Relaxed surfaces of ZnSnP2 (Pna21)

Miller indices refer to the conventional cell with roughly a = 6.9 Å, b = 8.0 Å, c = 6.6 Å. A slab's termination, or an adsorbate's site, needn't be the most stable one. Unless it was free, the lattice is the bulk crystal's, which may come from another functional.

A (010) slab (16 P, 8 Sn and 8 Zn atoms), relaxed in r2SCAN:
32
Lattice="6.5717 0 0 0 6.9017 0 0 0 28.4058" pbc="T T F"
P 2.42 3.837 7.027
P 5.788 6.332 7.083
Zn 0.261 4.302 7.654
Sn 3.429 5.921 7.673
Zn 3.234 2.93 9.099
P 5.638 2.927 9.134
Sn 6.528 0.568 9.195
P 2.491 0.666 9.297
P 2.493 4.077 11.096
Sn 6.534 4.037 11.225
Zn 3.249 6.34 11.235
P 5.638 6.391 11.303
P 2.348 0.552 13.129
Zn 6.536 0.602 13.201
Sn 3.249 2.904 13.191
P 5.776 2.848 13.301
P 5.776 6.299 15.105
Zn 6.536 4.053 15.205
Sn 3.249 6.355 15.215
P 2.348 4.003 15.276
P 5.638 2.94 17.103
Sn 6.534 0.586 17.181
Zn 3.249 2.89 17.171
P 2.493 0.626 17.31
P 2.491 4.117 19.108
Sn 6.528 4.019 19.211
Zn 3.234 6.381 19.306
P 5.638 6.378 19.272
Sn 3.429 2.47 20.732
Zn 0.261 0.851 20.752
P 5.788 2.881 21.322
P 2.42 0.386 21.379

A (110) slab (16 P, 8 Sn and 8 Zn atoms), relaxed in r2SCAN with the first 13 atoms held:
32
Lattice="6.5717 0 0 0 10.5448 0 0 0 23.9292" pbc="T T F"
Sn 3.283 5.645 10.173
P 5.811 5.555 10.201
Sn 6.569 1.126 11.044
P 2.526 1.086 11.129
Zn 3.285 9.402 11.468
P 5.669 9.378 11.571
P 2.383 4.794 12.367
Zn 0 4.9 12.358
Zn 3.285 2.624 12.771
P 5.669 2.73 12.762
P 2.383 8.691 13.558
Zn 0 8.667 13.661
P 5.811 6.439 14
P 2.457 0.361 7
P 5.758 8.535 7.387
Zn 0.269 0.025 7.619
Zn 3.605 9.136 7.911
P 2.472 4.25 8.259
Sn 3.216 1.895 8.771
P 5.794 1.866 8.765
Zn 0.288 3.928 8.898
Sn 6.544 7.928 9.625
P 2.525 8 9.759
Sn 3.269 6.379 14.087
Sn 6.522 1.787 14.944
P 2.503 1.923 14.964
Sn 3.509 10.214 15.124
P 5.906 9.976 15.58
Sn 0.216 5.22 15.891
Zn 3.553 3.579 16.199
P 2.571 5.69 16.422
P 5.745 3.244 16.906

A (100) slab (16 P, 8 Sn and 8 Zn atoms), relaxed in r2SCAN:
32
Lattice="6.5717 0 0 0 7.9724 0 0 0 25.8596" pbc="T T F"
P 5.792 3.078 6.891
P 5.829 6.896 7.088
Zn 3.651 3.039 7.632
Sn 3.5 6.993 7.69
Sn 6.454 1.111 8.222
P 2.314 4.885 8.281
Zn 6.431 4.867 8.266
P 2.448 1.14 8.363
P 5.647 0.903 10.642
Zn 3.27 0.99 10.64
P 5.772 5.052 10.573
Sn 3.243 4.958 10.677
P 2.337 7.055 11.727
P 2.47 2.876 11.846
Sn 6.506 2.97 11.772
Zn 6.523 6.969 11.754
P 5.755 6.862 14.014
Zn 3.238 2.983 14.106
P 5.623 3.068 14.132
Sn 3.22 6.956 14.087
Sn 6.529 0.972 15.183
P 2.361 4.889 15.218
Zn 6.556 4.976 15.22
P 2.486 1.066 15.287
P 5.734 5.126 17.497
Zn 3.145 0.881 17.593
P 5.6 0.899 17.579
Sn 3.168 5.097 17.638
Sn 0.214 3.006 18.169
Zn 0.365 7.025 18.228
P 2.543 2.91 18.771
P 2.506 7.064 18.969

A (120) slab (24 P, 12 Sn and 12 Zn atoms), relaxed in r2SCAN:
48
Lattice="6.5717 0 0 0 15.9403 0 0 0 22.5332" pbc="T T F"
P 2.466 11.876 6.98
P 2.442 15.91 6.988
P 2.528 4.033 7.082
P 2.592 7.968 7.094
Sn 0.309 8.006 7.71
Zn 0.32 11.913 7.711
Zn 0.268 15.888 7.734
Sn 0.21 4.004 7.777
Zn 3.132 10.014 8.235
Sn 3.168 1.93 8.347
Zn 3.126 6.014 8.304
P 5.587 10.044 8.342
Sn 3.172 13.852 8.277
P 5.749 13.905 8.302
P 5.723 1.884 8.442
P 5.551 6.018 8.475
P 2.315 5.971 10.56
P 2.463 10.04 10.585
P 2.329 1.912 10.739
Zn 6.516 2.002 10.75
Sn 6.5 9.96 10.738
Sn 6.524 13.933 10.712
Zn 6.499 5.988 10.767
P 2.48 13.943 10.751
P 5.614 0.077 11.794
Sn 3.238 3.997 11.821
P 5.766 3.986 11.782
Sn 3.214 7.969 11.796
Zn 3.213 11.941 11.766
Zn 3.23 15.928 11.784
P 5.749 7.889 11.948
P 5.601 11.959 11.973
P 2.437 0.105 14.091
P 2.265 11.911 14.058
Sn 6.454 0.059 14.186
P 2.464 4.024 14.231
P 2.301 7.886 14.191
Zn 6.412 11.916 14.23
Sn 6.457 4.078 14.256
Zn 6.418 7.916 14.298
Zn 3.554 2.042 14.799
Zn 3.606 6.017 14.823
Sn 3.595 9.923 14.823
Sn 3.495 13.925 14.756
P 5.878 9.961 15.44
P 5.728 2.02 15.545
P 5.814 13.896 15.451
P 5.752 6.054 15.553

A (210) slab (32 P, 16 Sn and 16 Zn atoms), relaxed in r2SCAN with the first 24 atoms held:
64
Lattice="6.5717 0 0 0 17.3743 0 0 0 26.4902" pbc="T T F"
P 5.811 17.209 11.029
Sn 3.283 17.144 11.098
P 2.383 2.115 11.284
Zn 0 2.062 11.375
Zn 3.285 6.623 11.878
P 5.669 6.727 11.902
P 2.383 8.815 12.144
Zn 0 8.918 12.168
Zn 3.285 13.479 12.671
P 5.669 13.426 12.762
Sn 6.569 15.771 12.948
P 2.526 15.707 13.016
P 5.811 2.874 13.474
Sn 3.283 2.968 13.474
Sn 6.569 5.256 13.739
P 2.526 5.351 13.739
P 5.811 9.892 14.196
Sn 3.283 9.828 14.265
Zn 0 12.12 14.542
P 2.383 12.173 14.451
Zn 3.285 16.681 15.045
P 5.669 16.784 15.069
P 2.383 1.498 15.311
Zn 0 1.601 15.335
P 5.85 0.024 7.018
P 2.566 2.68 7.243
Sn 3.513 0.454 7.633
Sn 0.13 2.285 7.589
P 5.822 7.099 7.78
P 2.401 9.513 8.039
Sn 3.456 7.333 8.403
P 5.81 13.925 8.419
Zn 0.19 9.074 8.645
P 2.344 16.093 8.957
Zn 6.468 16.098 9.019
Zn 3.657 14.121 9.113
Zn 3.277 3.346 9.46
P 5.657 3.362 9.587
P 2.5 5.569 9.835
Sn 6.537 5.722 9.77
Sn 3.265 10.319 10.314
P 5.793 10.281 10.345
Sn 6.522 12.72 10.469
P 2.501 12.695 10.558
Zn 3.237 6.1 15.943
P 5.652 6.125 15.903
P 2.517 8.377 16.174
Sn 6.531 8.497 16.209
Sn 3.234 12.907 16.749
P 5.789 12.893 16.652
P 2.497 15.334 16.834
Sn 6.542 15.261 16.91
Zn 0.367 4.703 17.247
P 5.753 2.665 17.345
Sn 3.188 2.693 17.443
Zn 3.462 9.774 17.845
P 2.517 5.013 17.887
Zn 0.251 11.288 18.064
P 5.68 9.32 18.37
Zn 3.481 16.576 18.517
Sn 0.196 0.905 18.727
P 2.437 11.651 18.706
P 5.68 16.117 19.148
P 2.537 1.155 19.365

A (110) slab (32 P, 16 Sn and 16 Zn atoms), relaxed in r2SCAN:
64
Lattice="6.5717 0 0 0 21.0895 0 0 0 25.129" pbc="T T F"
P 2.429 0.384 6.904
P 5.72 19.109 7.315
Zn 0.252 0.041 7.54
Zn 3.558 19.677 7.82
P 2.435 4.218 8.15
P 2.348 14.783 8.238
P 5.752 1.845 8.743
Sn 3.177 1.851 8.726
P 5.773 12.388 8.733
Zn 0.272 3.874 8.847
Zn 0.145 14.54 8.966
Sn 3.414 12.845 9.257
P 2.515 7.987 9.595
Sn 6.486 18.53 9.57
P 2.466 18.586 9.647
Sn 3.158 5.572 10.095
P 5.719 5.495 10.158
Sn 0.179 7.72 10.208
P 5.739 16.184 10.23
Sn 3.216 16.268 10.159
Sn 6.522 1.067 11.03
Sn 6.501 11.718 11.046
P 2.479 1.09 11.069
P 2.461 11.597 11.173
Zn 3.206 9.338 11.395
Zn 3.243 19.946 11.465
P 5.59 9.406 11.586
P 5.627 19.878 11.565
Zn 6.527 4.819 12.346
P 2.338 4.76 12.35
P 2.319 15.382 12.37
Zn 6.506 15.523 12.385
Zn 3.22 2.546 12.744
P 5.605 2.687 12.759
Zn 3.241 13.25 12.783
P 5.624 13.309 12.779
P 2.304 8.663 13.543
P 2.341 19.281 13.564
Zn 6.492 8.731 13.734
Zn 6.528 19.212 13.664
P 5.747 6.472 13.956
Sn 3.216 6.351 14.083
Sn 3.236 17.002 14.099
P 5.765 16.979 14.06
P 2.453 1.885 14.899
Sn 3.465 10.349 14.921
Sn 6.502 1.801 14.97
Sn 6.444 12.497 15.034
P 2.433 12.574 14.971
P 5.801 10.082 15.534
P 5.752 20.572 15.482
Sn 3.201 20.628 15.559
Sn 0.129 5.224 15.872
Zn 3.431 3.53 16.163
Zn 3.558 14.196 16.282
P 2.487 5.681 16.396
P 2.466 16.224 16.386
Sn 6.463 16.218 16.403
P 5.634 3.286 16.891
P 5.72 13.851 16.979
Zn 0.272 19.481 17.309
Zn 3.538 18.028 17.589
P 2.434 20.05 17.814
P 5.715 17.685 18.225
